Relaxed surfaces of HfSbRh (F-43m)

Miller indices refer to the conventional cell with roughly a = 6.3 Å. A slab's termination, or an adsorbate's site, needn't be the most stable one. Unless it was free, the lattice is the bulk crystal's, which may come from another functional.

A (110) slab (7 Hf, 7 Rh and 7 Sb atoms), relaxed in r2SCAN+rVV10:
21
Lattice="4.4195 0 0 0 6.2501 0 0 0 28.2585" pbc="T T F"
Sb 0 3.247 7.322
Hf 0 0.038 7.64
Rh 2.21 1.528 7.656
Hf 2.21 3.091 9.659
Rh 0 4.715 9.734
Sb 2.21 6.21 9.751
Rh 2.21 1.541 11.926
Sb 0 3.107 11.914
Hf 0 6.24 11.935
Hf 2.21 3.106 14.129
Rh 0 4.671 14.129
Sb 2.21 6.23 14.129
Rh 2.21 1.541 16.333
Sb 0 3.107 16.344
Hf 0 6.24 16.324
Rh 0 4.715 18.525
Sb 2.21 6.21 18.508
Hf 2.21 3.091 18.6
Hf 0 0.038 20.619
Rh 2.21 1.528 20.603
Sb 0 3.247 20.936

A (100) slab (10 Hf, 10 Rh and 10 Sb atoms), relaxed in r2SCAN+rVV10:
30
Lattice="6.2501 0 0 0 6.2501 0 0 0 30.6253" pbc="T T F"
Rh 1.563 4.688 7.838
Sb 3.252 0.127 8.929
Sb 6.123 2.998 8.929
Hf 3.077 3.173 9.155
Hf 0.048 6.202 9.155
Rh 1.563 1.563 10.668
Rh 4.688 4.688 10.668
Sb 0 0 12.213
Hf 3.125 0 12.165
Hf 0 3.125 12.165
Sb 3.125 3.125 12.213
Rh 4.688 1.563 13.745
Rh 1.563 4.688 13.75
Hf 0 0 15.313
Sb 3.126 0 15.313
Hf 3.125 3.125 15.313
Sb 6.249 3.125 15.313
Rh 1.563 1.563 16.875
Rh 4.688 4.688 16.88
Sb 0 0 18.413
Sb 3.125 3.125 18.413
Hf 3.125 0 18.461
Hf 0 3.125 18.461
Rh 4.688 1.563 19.957
Rh 1.563 4.688 19.957
Hf 0.048 0.048 21.471
Hf 3.077 3.077 21.471
Sb 6.123 3.252 21.696
Sb 3.252 6.123 21.696
Rh 1.563 1.563 22.787

A (331) slab (10 Hf, 10 Rh and 10 Sb atoms), relaxed in r2SCAN+rVV10 with the first 12 atoms held:
30
Lattice="4.4195 0 0 2.2098 9.6321 0 0 0 28.6219" pbc="T T F"
Sb 4.42 4.056 11.802
Rh 2.21 2.535 12.16
Hf 4.42 1.014 12.519
Sb 2.21 7.604 13.236
Rh 4.42 6.083 13.594
Hf 2.21 4.563 13.952
Sb 2.21 1.521 14.669
Rh 0 0 15.028
Hf 4.42 8.111 15.386
Sb 4.42 5.07 16.103
Rh 2.21 3.549 16.462
Hf 4.42 2.028 16.82
Sb 4.419 2.881 7.591
Rh 2.209 1.455 8.025
Hf 2.209 9.555 8.346
Sb 2.21 6.622 8.782
Rh 4.419 5.008 9.304
Hf 2.209 3.562 9.611
Sb 2.209 0.473 10.438
Rh 2.209 8.628 10.745
Hf 4.419 7.042 11.03
Sb 2.21 8.62 17.551
Rh 4.42 7.135 17.883
Hf 2.21 5.58 18.274
Sb 2.21 2.467 18.926
Rh 4.419 1.009 19.341
Hf 4.42 9.077 19.707
Rh 2.21 4.495 20.582
Sb 4.42 6.213 20.558
Hf 4.42 3.119 20.911

A (111) slab (4 Hf, 4 Rh and 4 Sb atoms), relaxed in r2SCAN+rVV10 with the first 6 atoms held:
12
Lattice="4.4195 0 0 -2.2098 3.8274 0 0 0 27.6298" pbc="T T F"
Sb 2.21 1.276 11.109
Rh 0 0 12.011
Hf 0 2.552 12.913
Sb 0 0 14.717
Rh 0 2.552 15.619
Hf 2.21 1.276 16.521
Sb 0 2.552 7.673
Rh 2.21 1.276 8.447
Hf 0 0 9.288
Sb 0 2.552 18.326
Rh 2.21 1.276 19.236
Hf 0 0 20.049

A (210) slab (20 Hf, 20 Rh and 20 Sb atoms), relaxed in r2SCAN+rVV10:
60
Lattice="6.2501 0 0 0 13.9757 0 0 0 28.9757" pbc="T T F"
Rh 4.58 1.916 7.73
Sb 2.867 13.849 7.993
Sb 6.137 7.067 8.098
Hf 6.11 0.089 8.403
Hf 3.064 7.154 8.421
Rh 1.67 5.04 9.009
Rh 4.708 11.901 9.026
Sb 0.047 2.919 9.485
Sb 3.078 9.818 9.509
Hf 3.151 2.735 9.623
Hf 0.014 9.723 9.62
Rh 1.519 0.713 10.348
Rh 4.668 7.719 10.38
Hf 3.162 12.597 10.939
Hf 0.064 5.615 10.951
Sb 3.202 5.576 11.03
Sb 0.042 12.546 11.022
Rh 4.724 3.498 11.693
Rh 1.569 10.475 11.697
Hf 0.011 1.418 12.378
Sb 3.152 1.397 12.395
Sb 0.034 8.384 12.421
Hf 3.14 8.406 12.418
Rh 1.608 6.293 13.087
Rh 4.714 13.275 13.085
Sb 0.04 4.205 13.776
Hf 3.162 4.188 13.786
Hf 0.025 11.18 13.799
Sb 3.15 11.189 13.787
Rh 1.587 2.095 14.479
Rh 4.712 9.086 14.497
Hf 3.15 0.001 15.177
Hf 0.037 6.992 15.189
Sb 3.165 6.976 15.199
Sb 0.025 13.967 15.189
Rh 4.733 4.888 15.889
Rh 1.589 11.881 15.891
Hf 0.015 2.775 16.558
Sb 3.159 2.797 16.555
Sb 0.027 9.784 16.58
Hf 3.137 9.763 16.598
Rh 4.694 0.706 17.279
Rh 1.599 7.682 17.283
Sb 0.077 5.605 17.946
Hf 3.189 5.566 18.025
Hf 0.037 12.56 18.037
Sb 3.167 12.611 17.954
Rh 1.543 3.461 18.596
Rh 4.644 10.467 18.628
Hf 3.139 1.458 19.356
Hf 0.026 8.445 19.352
Sb 6.203 1.363 19.466
Sb 3.172 8.261 19.491
Rh 1.583 13.255 19.949
Rh 4.795 6.141 19.966
Hf 6.189 4.026 20.555
Hf 2.985 11.092 20.573
Sb 3.012 4.113 20.877
Sb 5.992 11.307 20.983
Rh 1.455 9.265 21.246

A (110) slab (10 Hf, 10 Rh and 10 Sb atoms), relaxed in r2SCAN+rVV10 with the first 6 atoms held:
30
Lattice="4.4195 0 0 0 6.2501 0 0 0 34.8878" pbc="T T F"
Hf 0 0 16.339
Rh 2.21 1.563 16.339
Sb 0 3.125 16.339
Sb 2.21 0 18.549
Hf 2.21 3.125 18.549
Rh 0 4.688 18.549
Sb 0 3.273 7.322
Hf 0 0.063 7.64
Rh 2.21 1.553 7.657
Hf 2.21 3.114 9.66
Rh 0 4.74 9.736
Sb 2.21 6.233 9.754
Hf 0 0.013 11.939
Rh 2.21 1.565 11.929
Sb 0 3.131 11.915
Sb 2.21 0.001 14.136
Hf 2.21 3.127 14.13
Rh 0 4.691 14.137
Hf 0 0.002 20.757
Rh 2.21 1.566 20.751
Sb 0 3.126 20.752
Hf 2.21 3.138 22.949
Sb 2.21 0.006 22.973
Rh 0 4.69 22.959
Sb 0 3.108 25.134
Rh 2.21 1.615 25.151
Hf 0 6.239 25.228
Hf 2.21 3.188 27.248
Rh 0 4.678 27.231
Sb 2.21 0.148 27.566
